Relaxed structures from a DFT study of adsorbed atomic S on the (111) surface of Ni (Fm-3m); unreconstructed, with the B step (close-packed, with a triangular microfacet), on the vicinal (332) surface with terraces 11.3 Å wide, one S per 7.3 Å of step

They can include metastable forms, forms that only their symmetry keeps from distorting, and reference structures, such as a clean host or a free molecule. Many lattices were held, and may come from another functional.

A slab (27 Ni atoms, net moment 18.1 μB), relaxed in PBEsol with the first 13 atoms held:
27
Lattice="2.4481 0 0 0 11.4825 0 0 0 23.6" pbc="T T F"
Ni 1.224 7.307 5.502
Ni 0 9.395 5.871
Ni 1.224 0 6.24
Ni 0 2.088 6.609
Ni 1.224 4.175 6.978
Ni 0 6.263 7.348
Ni 1.224 8.351 7.717
Ni 0 10.439 8.086
Ni 1.224 1.044 8.455
Ni 0 3.132 8.824
Ni 1.224 5.219 9.193
Ni 0 7.307 9.562
Ni 1.224 9.395 9.931
Ni 0 0.001 10.292
Ni 1.224 2.088 10.669
Ni 0 4.175 11.038
Ni 1.224 6.255 11.414
Ni 0 8.344 11.781
Ni 1.224 10.435 12.136
Ni 0 1.034 12.504
Ni 1.224 3.138 12.866
Ni 0 5.264 13.285
Ni 1.224 7.327 13.619
Ni 0 9.402 13.961
Ni 1.224 11.476 14.327
Ni 0 2.058 14.686
Ni 1.224 4.108 14.987

A slab (81 Ni and 1 S atoms, net moment 52.4 μB), relaxed in PBEsol with the first 39 atoms held:
82
Lattice="7.3442 0 0 0 11.4825 0 0 0 23.6" pbc="T T F"
Ni 1.224 7.307 5.502
Ni 3.672 7.307 5.502
Ni 6.12 7.307 5.502
Ni 0 9.395 5.871
Ni 2.448 9.395 5.871
Ni 4.896 9.395 5.871
Ni 1.224 0 6.24
Ni 3.672 0 6.24
Ni 6.12 0 6.24
Ni 0 2.088 6.609
Ni 2.448 2.088 6.609
Ni 4.896 2.088 6.609
Ni 1.224 4.175 6.978
Ni 3.672 4.175 6.978
Ni 6.12 4.175 6.978
Ni 0 6.263 7.348
Ni 2.448 6.263 7.348
Ni 4.896 6.263 7.348
Ni 1.224 8.351 7.717
Ni 3.672 8.351 7.717
Ni 6.12 8.351 7.717
Ni 0 10.439 8.086
Ni 2.448 10.439 8.086
Ni 4.896 10.439 8.086
Ni 1.224 1.044 8.455
Ni 3.672 1.044 8.455
Ni 6.12 1.044 8.455
Ni 0 3.132 8.824
Ni 2.448 3.132 8.824
Ni 4.896 3.132 8.824
Ni 1.224 5.219 9.193
Ni 3.672 5.219 9.193
Ni 6.12 5.219 9.193
Ni 0 7.307 9.562
Ni 2.448 7.307 9.562
Ni 4.896 7.307 9.562
Ni 1.224 9.395 9.931
Ni 3.672 9.395 9.931
Ni 6.12 9.395 9.931
Ni 2.451 0.001 10.294
Ni 4.896 0.004 10.29
Ni 7.341 0.001 10.294
Ni 1.224 2.086 10.671
Ni 3.674 2.089 10.668
Ni 6.118 2.089 10.668
Ni 0.001 4.175 11.036
Ni 2.447 4.175 11.036
Ni 4.896 4.175 11.038
Ni 1.224 6.262 11.416
Ni 3.671 6.256 11.412
Ni 6.121 6.256 11.412
Ni 0 8.35 11.788
Ni 2.448 8.35 11.788
Ni 4.896 8.346 11.776
Ni 1.224 10.436 12.135
Ni 3.668 10.433 12.142
Ni 6.125 10.433 12.142
Ni 0.006 1.031 12.507
Ni 2.442 1.031 12.507
Ni 4.896 1.029 12.504
Ni 1.224 3.134 12.863
Ni 3.672 3.135 12.865
Ni 6.12 3.135 12.865
Ni 2.45 5.254 13.28
Ni 4.896 5.253 13.279
Ni 7.343 5.254 13.28
Ni 1.224 7.298 13.617
Ni 3.683 7.306 13.612
Ni 6.11 7.306 13.612
Ni 2.494 9.362 14.024
Ni 4.896 9.396 13.955
Ni 7.299 9.362 14.024
Ni 3.688 0.01 14.327
Ni 6.105 0.01 14.327
Ni 1.224 0.031 14.404
Ni 2.454 2.081 14.686
Ni 4.896 2.071 14.687
Ni 7.339 2.081 14.686
Ni 1.224 4.117 14.989
Ni 3.674 4.115 14.99
Ni 6.118 4.115 14.99
S 1.224 9.806 15.65

A slab (81 Ni and 1 S atoms, net moment 52.4 μB), relaxed in PBEsol with the first 39 atoms held:
82
Lattice="7.3442 0 0 0 11.4825 0 0 0 23.6" pbc="T T F"
Ni 1.224 7.307 5.502
Ni 3.672 7.307 5.502
Ni 6.12 7.307 5.502
Ni 0 9.395 5.871
Ni 2.448 9.395 5.871
Ni 4.896 9.395 5.871
Ni 1.224 0 6.24
Ni 3.672 0 6.24
Ni 6.12 0 6.24
Ni 0 2.088 6.609
Ni 2.448 2.088 6.609
Ni 4.896 2.088 6.609
Ni 1.224 4.175 6.978
Ni 3.672 4.175 6.978
Ni 6.12 4.175 6.978
Ni 0 6.263 7.348
Ni 2.448 6.263 7.348
Ni 4.896 6.263 7.348
Ni 1.224 8.351 7.717
Ni 3.672 8.351 7.717
Ni 6.12 8.351 7.717
Ni 0 10.439 8.086
Ni 2.448 10.439 8.086
Ni 4.896 10.439 8.086
Ni 1.224 1.044 8.455
Ni 3.672 1.044 8.455
Ni 6.12 1.044 8.455
Ni 0 3.132 8.824
Ni 2.448 3.132 8.824
Ni 4.896 3.132 8.824
Ni 1.224 5.219 9.193
Ni 3.672 5.219 9.193
Ni 6.12 5.219 9.193
Ni 0 7.307 9.562
Ni 2.448 7.307 9.562
Ni 4.896 7.307 9.562
Ni 1.224 9.395 9.931
Ni 3.672 9.395 9.931
Ni 6.12 9.395 9.931
Ni 2.449 0.002 10.293
Ni 4.895 0.002 10.293
Ni 0 11.481 10.296
Ni 1.224 2.086 10.673
Ni 3.672 2.098 10.656
Ni 6.12 2.086 10.673
Ni 0 4.174 11.037
Ni 2.447 4.174 11.038
Ni 4.897 4.174 11.038
Ni 1.223 6.257 11.412
Ni 3.672 6.254 11.412
Ni 6.121 6.257 11.412
Ni 0 8.347 11.788
Ni 2.447 8.347 11.783
Ni 4.898 8.347 11.783
Ni 1.22 10.437 12.146
Ni 3.672 10.437 12.137
Ni 6.124 10.437 12.146
Ni 0 1.028 12.509
Ni 2.448 1.033 12.505
Ni 4.897 1.033 12.505
Ni 1.223 3.133 12.866
Ni 3.672 3.134 12.86
Ni 6.121 3.133 12.866
Ni 0 5.252 13.28
Ni 2.45 5.255 13.279
Ni 4.894 5.255 13.279
Ni 1.229 7.304 13.611
Ni 3.672 7.313 13.617
Ni 6.115 7.304 13.611
Ni 0 9.334 14.017
Ni 2.469 9.388 13.964
Ni 4.875 9.388 13.964
Ni 3.672 0.009 14.317
Ni 1.264 0.012 14.386
Ni 6.08 0.012 14.386
Ni 0 2.091 14.7
Ni 2.456 2.08 14.685
Ni 4.888 2.08 14.685
Ni 1.226 4.119 14.99
Ni 3.672 4.119 14.991
Ni 6.118 4.119 14.99
S 0 10.515 15.763

A slab (81 Ni and 1 S atoms, net moment 51.9 μB), relaxed in PBEsol with the first 39 atoms held:
82
Lattice="7.3442 0 0 0 11.4825 0 0 0 23.6" pbc="T T F"
Ni 1.224 7.307 5.502
Ni 3.672 7.307 5.502
Ni 6.12 7.307 5.502
Ni 0 9.395 5.871
Ni 2.448 9.395 5.871
Ni 4.896 9.395 5.871
Ni 1.224 0 6.24
Ni 3.672 0 6.24
Ni 6.12 0 6.24
Ni 0 2.088 6.609
Ni 2.448 2.088 6.609
Ni 4.896 2.088 6.609
Ni 1.224 4.175 6.978
Ni 3.672 4.175 6.978
Ni 6.12 4.175 6.978
Ni 0 6.263 7.348
Ni 2.448 6.263 7.348
Ni 4.896 6.263 7.348
Ni 1.224 8.351 7.717
Ni 3.672 8.351 7.717
Ni 6.12 8.351 7.717
Ni 0 10.439 8.086
Ni 2.448 10.439 8.086
Ni 4.896 10.439 8.086
Ni 1.224 1.044 8.455
Ni 3.672 1.044 8.455
Ni 6.12 1.044 8.455
Ni 0 3.132 8.824
Ni 2.448 3.132 8.824
Ni 4.896 3.132 8.824
Ni 1.224 5.219 9.193
Ni 3.672 5.219 9.193
Ni 6.12 5.219 9.193
Ni 0 7.307 9.562
Ni 2.448 7.307 9.562
Ni 4.896 7.307 9.562
Ni 1.224 9.395 9.931
Ni 3.672 9.395 9.931
Ni 6.12 9.395 9.931
Ni 0 11.481 10.292
Ni 2.449 11.48 10.293
Ni 4.895 11.48 10.293
Ni 1.225 2.082 10.665
Ni 3.672 2.087 10.669
Ni 6.119 2.082 10.665
Ni 0 4.16 11.011
Ni 2.447 4.176 11.036
Ni 4.897 4.176 11.036
Ni 1.228 6.272 11.398
Ni 3.672 6.273 11.399
Ni 6.116 6.272 11.398
Ni 0 8.339 11.808
Ni 2.438 8.343 11.801
Ni 4.907 8.343 11.801
Ni 1.222 10.438 12.141
Ni 3.672 10.433 12.14
Ni 6.122 10.438 12.141
Ni 0 1.04 12.508
Ni 2.449 1.035 12.508
Ni 4.896 1.035 12.508
Ni 1.231 3.129 12.864
Ni 3.672 3.133 12.865
Ni 6.113 3.129 12.864
Ni 0 5.211 13.155
Ni 2.48 5.259 13.254
Ni 4.865 5.259 13.254
Ni 3.672 7.337 13.617
Ni 1.23 7.303 13.726
Ni 6.114 7.303 13.726
Ni 0 9.429 13.973
Ni 2.444 9.413 13.97
Ni 4.9 9.413 13.97
Ni 1.225 0.02 14.334
Ni 3.672 -0.001 14.334
Ni 6.119 0.02 14.334
Ni 0 2.1 14.691
Ni 2.447 2.084 14.69
Ni 4.897 2.084 14.69
Ni 3.672 4.112 14.99
Ni 1.236 4.198 15.013
Ni 6.108 4.198 15.013
S 0 6.054 15.166

A slab (81 Ni and 1 S atoms, net moment 52.3 μB), relaxed in PBEsol with the first 39 atoms held:
82
Lattice="7.3442 0 0 0 11.4825 0 0 0 23.6" pbc="T T F"
Ni 1.224 7.307 5.502
Ni 3.672 7.307 5.502
Ni 6.12 7.307 5.502
Ni 0 9.395 5.871
Ni 2.448 9.395 5.871
Ni 4.896 9.395 5.871
Ni 1.224 0 6.24
Ni 3.672 0 6.24
Ni 6.12 0 6.24
Ni 0 2.088 6.609
Ni 2.448 2.088 6.609
Ni 4.896 2.088 6.609
Ni 1.224 4.175 6.978
Ni 3.672 4.175 6.978
Ni 6.12 4.175 6.978
Ni 0 6.263 7.348
Ni 2.448 6.263 7.348
Ni 4.896 6.263 7.348
Ni 1.224 8.351 7.717
Ni 3.672 8.351 7.717
Ni 6.12 8.351 7.717
Ni 0 10.439 8.086
Ni 2.448 10.439 8.086
Ni 4.896 10.439 8.086
Ni 1.224 1.044 8.455
Ni 3.672 1.044 8.455
Ni 6.12 1.044 8.455
Ni 0 3.132 8.824
Ni 2.448 3.132 8.824
Ni 4.896 3.132 8.824
Ni 1.224 5.219 9.193
Ni 3.672 5.219 9.193
Ni 6.12 5.219 9.193
Ni 0 7.307 9.562
Ni 2.448 7.307 9.562
Ni 4.896 7.307 9.562
Ni 1.224 9.395 9.931
Ni 3.672 9.395 9.931
Ni 6.12 9.395 9.931
Ni 4.896 0.001 10.292
Ni 0 11.481 10.291
Ni 2.448 11.481 10.291
Ni 1.224 2.085 10.671
Ni 3.671 2.087 10.671
Ni 6.121 2.087 10.671
Ni 2.452 4.174 11.04
Ni 4.896 4.175 11.038
Ni 7.341 4.174 11.04
Ni 1.224 6.253 11.412
Ni 3.676 6.257 11.407
Ni 6.116 6.257 11.407
Ni 0.001 8.34 11.782
Ni 2.447 8.34 11.782
Ni 4.896 8.342 11.781
Ni 1.224 10.436 12.137
Ni 3.67 10.434 12.135
Ni 6.122 10.434 12.135
Ni 0.001 1.041 12.515
Ni 2.447 1.041 12.515
Ni 4.896 1.034 12.502
Ni 1.224 3.141 12.862
Ni 3.668 3.129 12.875
Ni 6.124 3.129 12.875
Ni 2.453 5.26 13.268
Ni 4.896 5.254 13.281
Ni 7.34 5.26 13.268
Ni 1.224 7.309 13.625
Ni 3.674 7.318 13.622
Ni 6.119 7.318 13.622
Ni 2.449 9.391 13.96
Ni 4.896 9.393 13.96
Ni 7.343 9.391 13.96
Ni 1.224 11.45 14.315
Ni 3.677 11.463 14.321
Ni 6.115 11.463 14.321
Ni 4.896 2.055 14.685
Ni 2.478 2.028 14.76
Ni 7.314 2.028 14.76
Ni 3.685 4.125 14.986
Ni 6.108 4.125 14.986
Ni 1.224 4.214 15.013
S 1.224 2.613 16.371

A slab (81 Ni and 1 S atoms, net moment 52.4 μB), relaxed in PBEsol with the first 39 atoms held:
82
Lattice="7.3442 0 0 0 11.4825 0 0 0 23.6" pbc="T T F"
Ni 1.224 7.307 5.502
Ni 3.672 7.307 5.502
Ni 6.12 7.307 5.502
Ni 0 9.395 5.871
Ni 2.448 9.395 5.871
Ni 4.896 9.395 5.871
Ni 1.224 0 6.24
Ni 3.672 0 6.24
Ni 6.12 0 6.24
Ni 0 2.088 6.609
Ni 2.448 2.088 6.609
Ni 4.896 2.088 6.609
Ni 1.224 4.175 6.978
Ni 3.672 4.175 6.978
Ni 6.12 4.175 6.978
Ni 0 6.263 7.348
Ni 2.448 6.263 7.348
Ni 4.896 6.263 7.348
Ni 1.224 8.351 7.717
Ni 3.672 8.351 7.717
Ni 6.12 8.351 7.717
Ni 0 10.439 8.086
Ni 2.448 10.439 8.086
Ni 4.896 10.439 8.086
Ni 1.224 1.044 8.455
Ni 3.672 1.044 8.455
Ni 6.12 1.044 8.455
Ni 0 3.132 8.824
Ni 2.448 3.132 8.824
Ni 4.896 3.132 8.824
Ni 1.224 5.219 9.193
Ni 3.672 5.219 9.193
Ni 6.12 5.219 9.193
Ni 0 7.307 9.562
Ni 2.448 7.307 9.562
Ni 4.896 7.307 9.562
Ni 1.224 9.395 9.931
Ni 3.672 9.395 9.931
Ni 6.12 9.395 9.931
Ni 2.448 0.002 10.292
Ni 4.896 0.002 10.292
Ni 0 11.481 10.289
Ni 1.223 2.086 10.671
Ni 3.672 2.09 10.67
Ni 6.122 2.086 10.671
Ni 0 4.172 11.046
Ni 2.448 4.176 11.043
Ni 4.896 4.176 11.043
Ni 1.225 6.253 11.419
Ni 3.672 6.268 11.395
Ni 6.119 6.253 11.419
Ni 0 8.342 11.783
Ni 2.447 8.343 11.781
Ni 4.898 8.343 11.781
Ni 1.223 10.437 12.135
Ni 3.672 10.434 12.134
Ni 6.121 10.437 12.135
Ni 0 1.04 12.515
Ni 2.447 1.039 12.505
Ni 4.897 1.039 12.505
Ni 1.221 3.14 12.877
Ni 3.672 3.14 12.873
Ni 6.123 3.14 12.877
Ni 0 5.257 13.28
Ni 2.455 5.264 13.276
Ni 4.889 5.264 13.276
Ni 1.225 7.319 13.624
Ni 3.672 7.324 13.617
Ni 6.12 7.319 13.624
Ni 0 9.394 13.96
Ni 2.449 9.399 13.96
Ni 4.896 9.399 13.96
Ni 1.227 11.466 14.32
Ni 3.672 11.47 14.321
Ni 6.117 11.466 14.32
Ni 2.464 2.05 14.69
Ni 4.88 2.05 14.69
Ni 0 2.019 14.752
Ni 3.672 4.124 14.983
Ni 1.27 4.163 15.039
Ni 6.074 4.163 15.039
S 0 3.27 16.467

A slab (81 Ni and 1 S atoms, net moment 53.3 μB), relaxed in PBEsol with the first 39 atoms held:
82
Lattice="7.3442 0 0 0 11.4825 0 0 0 23.6" pbc="T T F"
Ni 1.224 7.307 5.502
Ni 3.672 7.307 5.502
Ni 6.12 7.307 5.502
Ni 0 9.395 5.871
Ni 2.448 9.395 5.871
Ni 4.896 9.395 5.871
Ni 1.224 0 6.24
Ni 3.672 0 6.24
Ni 6.12 0 6.24
Ni 0 2.088 6.609
Ni 2.448 2.088 6.609
Ni 4.896 2.088 6.609
Ni 1.224 4.175 6.978
Ni 3.672 4.175 6.978
Ni 6.12 4.175 6.978
Ni 0 6.263 7.348
Ni 2.448 6.263 7.348
Ni 4.896 6.263 7.348
Ni 1.224 8.351 7.717
Ni 3.672 8.351 7.717
Ni 6.12 8.351 7.717
Ni 0 10.439 8.086
Ni 2.448 10.439 8.086
Ni 4.896 10.439 8.086
Ni 1.224 1.044 8.455
Ni 3.672 1.044 8.455
Ni 6.12 1.044 8.455
Ni 0 3.132 8.824
Ni 2.448 3.132 8.824
Ni 4.896 3.132 8.824
Ni 1.224 5.219 9.193
Ni 3.672 5.219 9.193
Ni 6.12 5.219 9.193
Ni 0 7.307 9.562
Ni 2.448 7.307 9.562
Ni 4.896 7.307 9.562
Ni 1.224 9.395 9.931
Ni 3.672 9.395 9.931
Ni 6.12 9.395 9.931
Ni 4.896 0.003 10.294
Ni 2.45 11.48 10.292
Ni 7.342 11.48 10.292
Ni 1.224 2.074 10.639
Ni 3.673 2.091 10.671
Ni 6.119 2.091 10.671
Ni 2.45 4.17 11.032
Ni 7.342 4.17 11.032
Ni 4.896 4.176 11.051
Ni 1.224 6.255 11.412
Ni 3.677 6.251 11.424
Ni 6.115 6.251 11.424
Ni 2.449 8.344 11.783
Ni 4.896 8.345 11.783
Ni 7.343 8.344 11.783
Ni 1.224 10.435 12.135
Ni 3.674 10.44 12.138
Ni 6.119 10.44 12.138
Ni 2.449 1.044 12.499
Ni 7.343 1.044 12.499
Ni 4.896 1.051 12.509
Ni 1.224 3.12 12.816
Ni 3.67 3.158 12.894
Ni 6.122 3.158 12.894
Ni 2.45 5.256 13.264
Ni 4.896 5.251 13.33
Ni 7.342 5.256 13.264
Ni 1.224 7.329 13.619
Ni 3.674 7.326 13.622
Ni 6.119 7.326 13.622
Ni 2.451 9.408 13.962
Ni 4.896 9.408 13.963
Ni 7.341 9.408 13.962
Ni 3.679 0.007 14.326
Ni 6.113 0.007 14.326
Ni 1.224 11.478 14.319
Ni 2.449 2.055 14.674
Ni 4.896 2.108 14.698
Ni 7.343 2.055 14.674
Ni 1.224 4.101 14.949
Ni 3.64 4.155 15.081
Ni 6.152 4.155 15.081
S 1.224 4.775 16.792

A slab (81 Ni and 1 S atoms, net moment 52.5 μB), relaxed in PBEsol with the first 39 atoms held:
82
Lattice="7.3442 0 0 0 11.4825 0 0 0 23.6" pbc="T T F"
Ni 1.224 7.307 5.502
Ni 3.672 7.307 5.502
Ni 6.12 7.307 5.502
Ni 0 9.395 5.871
Ni 2.448 9.395 5.871
Ni 4.896 9.395 5.871
Ni 1.224 0 6.24
Ni 3.672 0 6.24
Ni 6.12 0 6.24
Ni 0 2.088 6.609
Ni 2.448 2.088 6.609
Ni 4.896 2.088 6.609
Ni 1.224 4.175 6.978
Ni 3.672 4.175 6.978
Ni 6.12 4.175 6.978
Ni 0 6.263 7.348
Ni 2.448 6.263 7.348
Ni 4.896 6.263 7.348
Ni 1.224 8.351 7.717
Ni 3.672 8.351 7.717
Ni 6.12 8.351 7.717
Ni 0 10.439 8.086
Ni 2.448 10.439 8.086
Ni 4.896 10.439 8.086
Ni 1.224 1.044 8.455
Ni 3.672 1.044 8.455
Ni 6.12 1.044 8.455
Ni 0 3.132 8.824
Ni 2.448 3.132 8.824
Ni 4.896 3.132 8.824
Ni 1.224 5.219 9.193
Ni 3.672 5.219 9.193
Ni 6.12 5.219 9.193
Ni 0 7.307 9.562
Ni 2.448 7.307 9.562
Ni 4.896 7.307 9.562
Ni 1.224 9.395 9.931
Ni 3.672 9.395 9.931
Ni 6.12 9.395 9.931
Ni 2.451 0.001 10.292
Ni 4.896 0.009 10.279
Ni 7.342 0.001 10.292
Ni 1.224 2.092 10.666
Ni 3.672 2.094 10.667
Ni 6.121 2.094 10.667
Ni 0.002 4.181 11.036
Ni 2.446 4.181 11.036
Ni 4.896 4.18 11.036
Ni 1.224 6.268 11.424
Ni 3.67 6.267 11.414
Ni 6.122 6.267 11.414
Ni 0.006 8.352 11.791
Ni 2.443 8.352 11.791
Ni 4.896 8.353 11.782
Ni 1.224 10.439 12.142
Ni 3.67 10.442 12.134
Ni 6.122 10.442 12.134
Ni 0.001 1.042 12.5
Ni 2.447 1.042 12.5
Ni 4.896 1.044 12.487
Ni 1.224 3.139 12.865
Ni 3.673 3.144 12.864
Ni 6.119 3.144 12.864
Ni 2.453 5.252 13.273
Ni 4.896 5.26 13.28
Ni 7.339 5.252 13.273
Ni 3.693 7.315 13.62
Ni 6.1 7.315 13.62
Ni 1.224 7.27 13.687
Ni 4.896 9.424 13.946
Ni 2.491 9.433 14.021
Ni 7.301 9.433 14.021
Ni 1.224 0.036 14.335
Ni 3.681 0.024 14.317
Ni 6.112 0.024 14.317
Ni 2.45 2.078 14.687
Ni 4.896 2.076 14.685
Ni 7.343 2.078 14.687
Ni 1.224 4.121 14.986
Ni 3.673 4.117 14.99
Ni 6.119 4.117 14.99
S 1.224 8.489 15.414
